Relaxed structures: Cu(001) on YAlO3(100) (orthorhombic perovskite structure)

The metal film is strained to fit the substrate, and the learned potential PET-MAD placed it. DFT then relaxed the substrate's upper half and the film's two nearest planes, with the rest of the film rigid.

The substrate's slab alone (8 Al, 24 O and 8 Y atoms), relaxed in r2SCAN+rVV10:
40
Lattice="0 5.1685 0 -7.3621 0 0 0 0 28.149" pbc="T T F"
O -7.245 1.645 5.5
O -3.8 1.644 5.5
Y -1.841 2.442 6.146
O -5.522 4.74 6.19
O -1.841 0.217 6.425
Al -7.26 0.127 6.499
Al -3.785 0.127 6.499
Y -5.522 2.555 6.552
O -3.39 3.669 7.439
O -0.292 3.669 7.439
O -7.042 1.036 8.054
O -4.002 1.036 8.054
Y -1.841 5.053 8.748
O -5.522 3.032 8.93
Al -7.33 2.597 9.038
Al -3.714 2.597 9.038
O -1.841 2.171 9.087
Y -5.522 0.053 9.427
O -3.358 4.101 10.169
O -0.323 4.101 10.169
O -7.044 1.522 10.659
O -4 1.522 10.659
Y -1.841 2.634 11.377
O -5.522 4.752 11.712
Al -3.65 0.01 11.772
Al -0.031 0.01 11.772
O -1.841 0.443 11.88
Y -5.522 2.468 12.069
O -3.361 3.617 12.753
O -0.321 3.617 12.753
O -7.068 1.079 13.378
O -3.975 1.079 13.378
Al -3.577 2.709 14.31
Al -0.104 2.709 14.31
Y -1.841 5.138 14.257
O -5.522 2.803 14.386
O -1.841 2.153 14.617
Y -5.522 5.025 14.677
O -3.562 4.224 15.312
O -0.12 4.224 15.312

The strained film alone (24 Cu atoms), relaxed in r2SCAN+rVV10:
24
Lattice="0 5.1685 0 -7.3621 0 0 0 0 28.149" pbc="T T F"
Cu -6.596 1.842 17.519
Cu -4.141 1.842 17.519
Cu -1.687 1.842 17.519
Cu -6.596 4.426 17.519
Cu -4.141 4.426 17.519
Cu -1.687 4.426 17.519
Cu -5.37 0.55 19.258
Cu -2.915 0.55 19.258
Cu -0.461 0.55 19.258
Cu -5.37 3.134 19.258
Cu -2.915 3.134 19.258
Cu -0.461 3.134 19.258
Cu -6.598 1.843 21.073
Cu -4.144 1.843 21.073
Cu -1.69 1.843 21.073
Cu -6.598 4.428 21.073
Cu -4.144 4.428 21.073
Cu -1.69 4.428 21.073
Cu -5.371 0.551 22.854
Cu -2.917 0.551 22.854
Cu -0.463 0.551 22.854
Cu -5.371 3.135 22.854
Cu -2.917 3.135 22.854
Cu -0.463 3.135 22.854
